Relaxed structures from a DFT study of the reaction O-SiH(NMe2)2* + OH → O-Si(NMe2)2* + H2O (hydrogen abstraction by a radical; following O-H* + SiH(NMe2)3 → O-SiH(NMe2)2* + HNMe2; the grafted Si is bonded to one O of the surface) on α-cristobalite SiO2(101) with 4.9 single silanols per nm²

They can include metastable forms, forms that only their symmetry keeps from distorting, and reference structures, such as a clean host or a free molecule. Many lattices were held, and may come from another functional. Learned potentials proposed many of the starting structures, and made any amorphous part.

A slab (4 C, 29 H, 2 N, 65 O and 33 Si atoms, net moment 1 μB), relaxed in r2SCAN+rVV10 with the first 40 atoms held:
133
Lattice="12.8567 0 0 -2.0524 12.6918 0 0 0 25" pbc="T T F"
H 7.08 2.814 6
H 3.353 5.987 6
H -0.375 9.16 6
H 8.755 12.333 6
H 1.73 0.184 6.474
H 10.859 3.357 6.474
H 7.132 6.53 6.474
H 3.405 9.703 6.474
O 5.86 1.102 7.332
O 2.133 4.275 7.332
O 11.262 7.448 7.332
O 7.535 10.621 7.332
Si 6.589 2.542 7.355
Si 2.862 5.715 7.355
Si -0.866 8.888 7.355
Si 8.264 12.061 7.355
Si 2.254 0.294 7.843
O 9.266 0.518 7.774
Si 11.383 3.467 7.843
O 5.539 3.691 7.774
Si 7.656 6.64 7.843
O 1.812 6.864 7.774
Si 3.929 9.813 7.843
O 10.942 10.037 7.774
O 0 2.816 7.898
O 9.129 5.989 7.898
O 5.402 9.162 7.898
O 1.675 12.335 7.898
Si 5.232 0.017 8.345
O 2.383 1.84 8.29
Si 1.505 3.19 8.345
O 11.512 5.013 8.29
Si 10.634 6.363 8.345
O 7.785 8.186 8.29
Si 6.907 9.536 8.345
O 4.058 11.358 8.29
O 7.806 2.577 8.414
O 4.078 5.75 8.414
O 0.351 8.923 8.414
O 9.48 12.096 8.414
Si 9.107 1.721 8.849
O 10.409 2.677 8.866
Si 5.377 4.889 8.854
O 6.679 5.847 8.867
Si 1.652 8.068 8.862
O 2.957 9.019 8.865
Si 10.776 11.238 8.851
O -0.774 12.19 8.868
O 5.275 0.661 9.818
O 1.538 3.828 9.826
O 10.664 7 9.825
O 6.891 10.17 9.834
O 8.927 1.148 10.348
O 5.185 4.28 10.34
O 10.533 10.671 10.343
O 1.467 7.54 10.382
Si 4.59 0.379 11.245
O 0.085 2.148 11.225
O 9.17 5.345 11.219
O 1.779 11.641 11.191
Si 0.871 3.566 11.266
Si 9.979 6.75 11.257
O 5.487 8.504 11.301
Si 6.26 9.929 11.3
O 3.546 1.572 11.559
O -0.144 4.775 11.605
O 8.971 7.964 11.59
O 5.245 11.126 11.684
Si 9.408 1.374 11.877
Si 5.647 4.481 11.879
Si 1.92 7.732 11.931
Si 11.056 10.855 11.864
O -0.326 10.23 12.006
O 10.872 0.753 12.138
O 7.129 3.891 12.14
O 9.531 2.942 12.249
O 5.744 6.047 12.238
O 3.389 7.114 12.18
O -1.671 12.417 12.267
O 5.745 0.428 12.376
Si 12.424 1.114 12.37
O 2.026 3.562 12.402
Si 8.67 4.303 12.362
O 11.131 6.744 12.394
Si 4.95 7.442 12.411
O 2.018 9.283 12.383
O 7.452 9.962 12.393
Si 1.187 10.675 12.365
Si 3.339 2.67 12.733
Si -0.393 5.897 12.748
Si 8.756 9.079 12.748
O 8.344 0.615 12.825
O 4.611 3.669 12.827
O 0.861 6.912 12.848
O 10.038 10.062 12.843
Si 5.03 12.298 12.779
O 1.272 11.508 13.746
O -0.197 1.81 13.828
O 8.894 4.996 13.825
O 5.194 8.031 13.902
H 3.215 0.933 14.119
O 3.033 1.888 14.131
H 0.712 1.765 14.16
H 9.806 4.967 14.151
O -0.738 5.163 14.164
H 6.111 8.19 14.168
O 8.41 8.341 14.159
O 4.799 11.676 14.246
H -0.396 4.268 14.286
H 8.714 7.43 14.264
H 6.378 1.694 14.388
H 1.909 11.265 14.509
H 3.598 9.166 15.055
H 1.872 9.049 15.441
C 6.362 1.919 15.453
H 5.57 2.66 15.611
H 7.322 2.379 15.728
C 2.833 9.454 15.778
Si 4.264 11.8 15.782
N 2.734 10.921 15.866
N 6.084 0.734 16.249
H 0.778 10.872 16.611
H 3.076 9.013 16.751
C 1.743 11.317 16.876
H 1.631 12.402 16.882
C 5.947 1.039 17.666
H 5.075 1.683 17.837
H 4.896 10.562 17.923
H 2.022 10.971 17.878
H 6.835 1.564 18.044
H 5.826 0.127 18.257
O 4.484 10.307 18.769
H 5.173 9.828 19.238

A slab (4 C, 27 H, 2 N, 64 O and 33 Si atoms, net moment 1 μB), relaxed in r2SCAN+rVV10 with the first 40 atoms held:
130
Lattice="12.8567 0 0 -2.0524 12.6918 0 0 0 25" pbc="T T F"
H 7.08 2.814 6
H 3.353 5.987 6
H -0.375 9.16 6
H 8.755 12.333 6
H 1.73 0.184 6.474
H 10.859 3.357 6.474
H 7.132 6.53 6.474
H 3.405 9.703 6.474
O 5.86 1.102 7.332
O 2.133 4.275 7.332
O 11.262 7.448 7.332
O 7.535 10.621 7.332
Si 6.589 2.542 7.355
Si 2.862 5.715 7.355
Si -0.866 8.888 7.355
Si 8.264 12.061 7.355
Si 2.254 0.295 7.843
O 9.267 0.518 7.774
Si 11.383 3.467 7.843
O 5.539 3.691 7.774
Si 7.656 6.64 7.843
O 1.812 6.864 7.774
Si 3.929 9.813 7.843
O 10.941 10.037 7.774
O 0 2.816 7.898
O 9.129 5.989 7.898
O 5.402 9.162 7.898
O 1.675 12.335 7.898
Si 5.232 0.017 8.345
O 2.383 1.84 8.29
Si 1.505 3.19 8.345
O 11.512 5.013 8.29
Si 10.634 6.363 8.345
O 7.785 8.186 8.29
Si 6.907 9.536 8.345
O 4.058 11.358 8.29
O 7.806 2.577 8.414
O 4.078 5.75 8.414
O 0.351 8.923 8.414
O 9.481 12.096 8.414
Si 1.651 8.063 8.849
Si 9.105 1.718 8.86
O 10.408 2.674 8.866
Si 5.379 4.891 8.851
O 6.68 5.85 8.864
O 2.951 9.023 8.866
Si 10.786 11.238 8.855
O -0.775 12.201 8.865
O 5.223 0.72 9.786
O 1.524 3.835 9.824
O 10.65 7.011 9.822
O 6.885 10.187 9.826
O 5.197 4.305 10.345
O 1.458 7.459 10.335
O 8.918 1.155 10.369
O 10.653 10.649 10.358
Si 4.54 0.535 11.225
O 1.727 11.793 11.248
O -0.004 2.25 11.255
Si 0.827 3.642 11.262
O 9.153 5.4 11.253
Si 9.958 6.808 11.26
O 5.429 8.6 11.325
Si 6.232 10.005 11.291
O 3.517 1.737 11.544
O -0.164 4.884 11.56
O 8.962 8.04 11.572
O 5.228 11.23 11.624
Si 9.369 1.395 11.912
Si 5.646 4.565 11.881
Si 1.926 7.722 11.862
Si -1.762 10.92 11.898
O 2.063 9.305 12.14
O 10.835 0.792 12.201
O 7.109 3.954 12.181
O 5.775 6.141 12.194
O 3.382 7.097 12.153
O -0.282 10.365 12.245
O -1.688 12.502 12.197
O 5.744 0.619 12.295
O 9.487 2.97 12.252
Si 12.389 1.178 12.386
O 1.96 3.656 12.418
Si 8.656 4.347 12.39
O 11.111 6.828 12.399
Si 4.925 7.498 12.408
O 7.428 10.037 12.381
Si 1.293 10.701 12.366
Si -0.407 5.981 12.729
Si 8.741 9.158 12.73
Si 4.945 12.381 12.731
Si 3.304 2.81 12.752
O 4.573 3.817 12.833
O 0.848 6.999 12.834
O 10.026 10.14 12.833
O 8.305 0.634 12.877
O 1.749 11.29 13.802
O -0.183 1.821 13.858
O 8.905 5.021 13.856
O 5.105 8.067 13.916
O -0.743 5.234 14.14
O 8.398 8.428 14.146
O 4.457 11.716 14.124
H 0.74 1.775 14.154
O 3.001 2.064 14.151
H 9.823 5.001 14.165
H 6.005 8.273 14.2
H -0.321 4.382 14.304
H 8.734 7.534 14.279
H 3.656 1.407 14.53
Si 2.981 11.571 14.844
H -0.859 12.142 14.868
H 6.45 1.464 14.981
H 1.508 9.103 15.062
H 3 8.243 15.496
N 4.702 0.428 15.569
C 5.763 1.405 15.826
C 2.301 9.031 15.807
H 5.315 2.395 15.963
N 2.972 10.31 15.965
H 0.847 12.415 16.417
C 3.724 0.399 16.664
H 6.341 1.166 16.729
H 3.309 1.402 16.812
H 1.84 8.728 16.756
H 4.773 9.563 16.796
C 3.986 10.302 17.003
H 4.466 11.282 17.084
H 4.172 0.062 17.608
H 3.542 10.063 17.979

A slab (4 C, 27 H, 2 N, 64 O and 33 Si atoms, net moment 1 μB), relaxed in r2SCAN+rVV10 with the first 40 atoms held:
130
Lattice="12.8567 0 0 -2.0524 12.6918 0 0 0 25" pbc="T T F"
H 7.08 2.814 6
H 3.353 5.987 6
H -0.375 9.16 6
H 8.755 12.333 6
H 1.73 0.184 6.474
H 10.859 3.357 6.474
H 7.132 6.53 6.474
H 3.405 9.703 6.474
O 5.86 1.102 7.332
O 2.133 4.275 7.332
O 11.262 7.448 7.332
O 7.535 10.621 7.332
Si 6.589 2.542 7.355
Si 2.862 5.715 7.355
Si -0.866 8.888 7.355
Si 8.264 12.061 7.355
Si 2.254 0.295 7.843
O 9.267 0.518 7.774
Si 11.383 3.467 7.843
O 5.539 3.691 7.774
Si 7.656 6.64 7.843
O 1.812 6.864 7.774
Si 3.929 9.813 7.843
O 10.941 10.037 7.774
O 0 2.816 7.898
O 9.129 5.989 7.898
O 5.402 9.162 7.898
O 1.675 12.335 7.898
Si 5.232 0.017 8.345
O 2.383 1.84 8.29
Si 1.505 3.19 8.345
O 11.512 5.013 8.29
Si 10.634 6.363 8.345
O 7.785 8.186 8.29
Si 6.907 9.536 8.345
O 4.058 11.358 8.29
O 7.806 2.577 8.414
O 4.078 5.75 8.414
O 0.351 8.923 8.414
O 9.481 12.096 8.414
Si 1.651 8.063 8.849
Si 9.104 1.718 8.86
O 10.408 2.674 8.866
Si 5.379 4.891 8.851
O 6.68 5.85 8.865
O 2.951 9.023 8.866
Si 10.786 11.238 8.856
O -0.775 12.201 8.865
O 5.224 0.718 9.787
O 1.523 3.831 9.826
O 10.651 7.01 9.822
O 6.884 10.186 9.826
O 5.196 4.304 10.344
O 1.458 7.458 10.334
O 8.918 1.155 10.37
O 10.65 10.654 10.36
Si 4.539 0.529 11.224
O 9.157 5.393 11.25
O 1.725 11.788 11.244
O 0.002 2.24 11.258
Si 0.829 3.634 11.265
Si 9.959 6.802 11.259
O 5.43 8.595 11.322
Si 6.232 10.001 11.29
O 3.516 1.731 11.543
O -0.164 4.875 11.566
O 8.961 8.032 11.572
O 5.227 11.225 11.627
Si 9.368 1.391 11.913
Si 5.646 4.561 11.88
Si 1.927 7.719 11.862
Si -1.764 10.915 11.901
O 2.063 9.302 12.141
O 10.835 0.787 12.202
O 7.11 3.95 12.176
O 5.774 6.137 12.194
O 3.382 7.095 12.154
O -0.283 10.358 12.244
O -1.688 12.495 12.214
O 5.741 0.613 12.296
O 9.487 2.965 12.257
Si 12.388 1.173 12.391
O 1.963 3.65 12.421
Si 8.657 4.343 12.388
O 11.112 6.823 12.397
Si 4.926 7.494 12.407
O 7.428 10.031 12.381
Si 1.291 10.697 12.364
Si -0.407 5.975 12.731
Si 8.739 9.149 12.73
Si 4.943 12.376 12.732
Si 3.307 2.803 12.753
O 4.575 3.811 12.831
O 0.848 6.994 12.833
O 10.025 10.13 12.833
O 8.304 0.628 12.877
O 1.742 11.292 13.798
O -0.19 1.82 13.863
O 8.902 5.022 13.852
O 5.108 8.065 13.914
O -0.743 5.234 14.144
O 8.395 8.418 14.144
O 4.453 11.711 14.126
H 0.733 1.775 14.159
O 3.012 2.057 14.152
H 9.818 5.001 14.165
H 6.009 8.268 14.199
H -0.329 4.378 14.308
H 8.724 7.52 14.272
H 3.666 1.398 14.528
Si 2.976 11.558 14.842
H -0.945 12.022 14.906
H 6.488 1.401 15.063
H 1.464 9.111 15.058
H 2.959 8.225 15.427
N 4.695 0.408 15.58
C 2.279 9.013 15.777
C 5.752 1.379 15.867
N 2.966 10.281 15.946
H 5.315 2.381 15.95
H 0.827 12.386 16.388
C 3.694 0.375 16.652
H 1.842 8.692 16.732
H 4.785 9.505 16.712
H 6.274 1.158 16.809
H 3.269 1.375 16.79
C 4.005 10.24 16.959
H 4.489 11.217 17.058
H 4.124 0.043 17.606
H 3.584 9.973 17.937

A slab (4 C, 27 H, 2 N, 64 O and 33 Si atoms, net moment 1 μB), relaxed in r2SCAN+rVV10 with the first 40 atoms held:
130
Lattice="12.8567 0 0 -2.0524 12.6918 0 0 0 25" pbc="T T F"
H 7.08 2.814 6
H 3.353 5.987 6
H -0.375 9.16 6
H 8.755 12.333 6
H 1.73 0.184 6.474
H 10.859 3.357 6.474
H 7.132 6.53 6.474
H 3.405 9.703 6.474
O 5.86 1.102 7.332
O 2.133 4.275 7.332
O 11.262 7.448 7.332
O 7.535 10.621 7.332
Si 6.589 2.542 7.355
Si 2.862 5.715 7.355
Si -0.866 8.888 7.355
Si 8.264 12.061 7.355
Si 2.254 0.295 7.843
O 9.267 0.518 7.774
Si 11.383 3.467 7.843
O 5.539 3.691 7.774
Si 7.656 6.64 7.843
O 1.812 6.864 7.774
Si 3.929 9.813 7.843
O 10.941 10.037 7.774
O 0 2.816 7.898
O 9.129 5.989 7.898
O 5.402 9.162 7.898
O 1.675 12.335 7.898
Si 5.232 0.017 8.345
O 2.383 1.84 8.29
Si 1.505 3.19 8.345
O 11.512 5.013 8.29
Si 10.634 6.363 8.345
O 7.785 8.186 8.29
Si 6.907 9.536 8.345
O 4.058 11.358 8.29
O 7.806 2.577 8.414
O 4.078 5.75 8.414
O 0.351 8.923 8.414
O 9.481 12.096 8.414
Si 1.651 8.063 8.849
Si 9.105 1.718 8.859
O 10.407 2.676 8.864
Si 5.379 4.891 8.851
O 6.679 5.85 8.862
O 2.951 9.022 8.865
Si 10.786 11.237 8.856
O -0.775 12.2 8.863
O 5.22 0.717 9.787
O 1.527 3.835 9.824
O 10.652 7.018 9.818
O 6.884 10.191 9.823
O 5.199 4.301 10.343
O 1.461 7.457 10.334
O 8.927 1.153 10.368
O 10.653 10.65 10.359
Si 4.538 0.546 11.228
O 9.146 5.413 11.24
O -0.001 2.256 11.259
Si 0.831 3.647 11.262
Si 9.957 6.816 11.255
O 5.412 8.62 11.32
Si 6.226 10.018 11.287
O 1.72 11.808 11.267
O 3.524 1.756 11.542
O -0.159 4.893 11.549
O 8.962 8.049 11.565
O 5.231 11.252 11.617
Si 9.375 1.407 11.909
Si 5.647 4.576 11.876
Si 1.924 7.726 11.862
Si -1.765 10.922 11.9
O 2.058 9.31 12.13
O 10.839 0.807 12.214
O 9.491 2.985 12.232
O 7.111 3.968 12.182
O 5.778 6.157 12.166
O 3.38 7.105 12.161
O -1.691 12.505 12.197
O 5.744 0.635 12.295
O -0.286 10.368 12.253
Si 12.395 1.185 12.393
O 1.962 3.665 12.421
Si 8.659 4.359 12.381
O 11.109 6.831 12.393
Si 4.924 7.507 12.401
O 7.421 10.041 12.378
Si 1.289 10.704 12.375
Si -0.409 5.983 12.723
Si 8.735 9.163 12.725
Si 4.949 12.401 12.727
Si 3.309 2.824 12.755
O 4.572 3.839 12.833
O 0.844 7.004 12.834
O 10.02 10.144 12.833
O 8.307 0.655 12.875
O 8.921 5.031 13.845
O 1.749 11.276 13.817
O -0.164 1.823 13.864
O 5.122 8.064 13.911
O -0.751 5.229 14.128
O 8.382 8.427 14.136
O 4.468 11.733 14.12
H 0.761 1.778 14.153
O 3.015 2.075 14.155
H 9.84 5 14.151
H 6.028 8.265 14.185
H -0.319 4.384 14.3
H 8.74 7.543 14.28
H 3.665 1.414 14.535
Si 2.998 11.553 14.841
H -0.96 11.924 14.889
H 6.459 1.442 15.06
H 1.458 9.135 15.139
H 2.942 8.204 15.435
N 4.695 0.399 15.583
C 2.308 9.018 15.812
C 5.754 1.364 15.889
N 3.05 10.261 15.924
H 5.309 2.353 16.045
H 0.847 12.339 16.403
H 4.884 9.403 16.546
C 3.71 0.332 16.669
H 6.313 1.097 16.798
H 3.275 1.324 16.834
H 1.919 8.721 16.795
C 4.167 10.18 16.848
H 4.708 11.13 16.888
H 2.106 12.677 17.61
H 3.819 9.946 17.863

A slab (4 C, 27 H, 2 N, 64 O and 33 Si atoms, net moment 1 μB), relaxed in r2SCAN+rVV10 with the first 40 atoms held:
130
Lattice="12.8567 0 0 -2.0524 12.6918 0 0 0 25" pbc="T T F"
H 7.08 2.814 6
H 3.353 5.987 6
H -0.375 9.16 6
H 8.755 12.333 6
H 1.73 0.184 6.474
H 10.859 3.357 6.474
H 7.132 6.53 6.474
H 3.405 9.703 6.474
O 5.86 1.102 7.332
O 2.133 4.275 7.332
O 11.262 7.448 7.332
O 7.535 10.621 7.332
Si 6.589 2.542 7.355
Si 2.862 5.715 7.355
Si -0.866 8.888 7.355
Si 8.264 12.061 7.355
Si 2.254 0.294 7.843
O 9.266 0.518 7.774
Si 11.383 3.467 7.843
O 5.539 3.691 7.774
Si 7.656 6.64 7.843
O 1.812 6.864 7.774
Si 3.929 9.813 7.843
O 10.942 10.037 7.774
O 0 2.816 7.898
O 9.129 5.989 7.898
O 5.402 9.162 7.898
O 1.675 12.335 7.898
Si 5.232 0.017 8.345
O 2.383 1.84 8.29
Si 1.505 3.19 8.345
O 11.512 5.013 8.29
Si 10.634 6.363 8.345
O 7.785 8.186 8.29
Si 6.907 9.536 8.345
O 4.058 11.358 8.29
O 7.806 2.577 8.414
O 4.078 5.75 8.414
O 0.351 8.923 8.414
O 9.48 12.096 8.414
Si 9.108 1.721 8.849
O 10.409 2.677 8.866
Si 5.377 4.889 8.854
O 6.679 5.847 8.867
Si 1.652 8.069 8.862
O 2.958 9.019 8.865
Si 10.777 11.238 8.851
O -0.774 12.19 8.868
O 5.276 0.662 9.817
O 1.54 3.829 9.826
O 10.666 7 9.825
O 6.891 10.169 9.834
O 8.928 1.148 10.347
O 5.184 4.282 10.341
O 10.534 10.67 10.343
O 1.466 7.541 10.382
Si 4.592 0.376 11.244
O 0.087 2.148 11.224
O 9.171 5.346 11.219
O 1.783 11.639 11.187
Si 0.873 3.565 11.266
Si 9.981 6.75 11.258
O 5.492 8.502 11.305
Si 6.263 9.927 11.301
O 3.547 1.569 11.559
O -0.142 4.775 11.604
O 8.974 7.964 11.592
O 5.247 11.123 11.688
Si 9.41 1.375 11.876
Si 5.647 4.481 11.88
Si 1.92 7.732 11.93
Si 11.058 10.855 11.864
O -0.324 10.231 12.006
O 10.874 0.754 12.138
O 7.129 3.89 12.139
O 9.533 2.943 12.249
O 5.742 6.046 12.245
O 3.389 7.113 12.176
O -1.669 12.417 12.266
O 5.748 0.425 12.374
Si 12.426 1.114 12.369
O 2.028 3.561 12.402
Si 8.671 4.302 12.361
O 11.132 6.742 12.395
Si 4.949 7.442 12.413
O 2.02 9.283 12.386
O 7.456 9.963 12.392
Si 1.19 10.676 12.363
Si 3.34 2.667 12.732
Si -0.391 5.895 12.748
Si 8.759 9.079 12.75
O 8.347 0.616 12.822
O 4.612 3.667 12.827
O 0.862 6.912 12.848
O 10.041 10.061 12.844
Si 5.034 12.297 12.78
O 1.277 11.512 13.743
O -0.193 1.811 13.827
O 8.892 4.995 13.825
O 5.182 8.033 13.906
H 3.215 0.929 14.113
O 3.031 1.884 14.129
H 0.718 1.765 14.156
H 9.803 4.966 14.154
O -0.732 5.158 14.164
H 6.096 8.196 14.178
O 8.413 8.341 14.161
O 4.808 11.684 14.25
H 6.367 1.7 14.343
H -0.398 4.26 14.278
H 8.712 7.43 14.265
H 1.925 11.278 14.501
H 3.599 9.19 15.072
C 6.365 1.942 15.404
H 1.876 9.074 15.476
H 5.58 2.692 15.558
H 7.331 2.401 15.659
C 2.84 9.489 15.795
Si 4.287 11.824 15.793
N 2.741 10.956 15.859
N 6.088 0.772 16.222
H 0.776 10.932 16.585
H 3.095 9.057 16.771
C 1.742 11.377 16.846
H 1.637 12.463 16.833
C 5.962 1.107 17.631
H 5.087 1.748 17.799
H 2 11.051 17.863
H 6.849 1.641 17.997
H 5.846 0.204 18.238
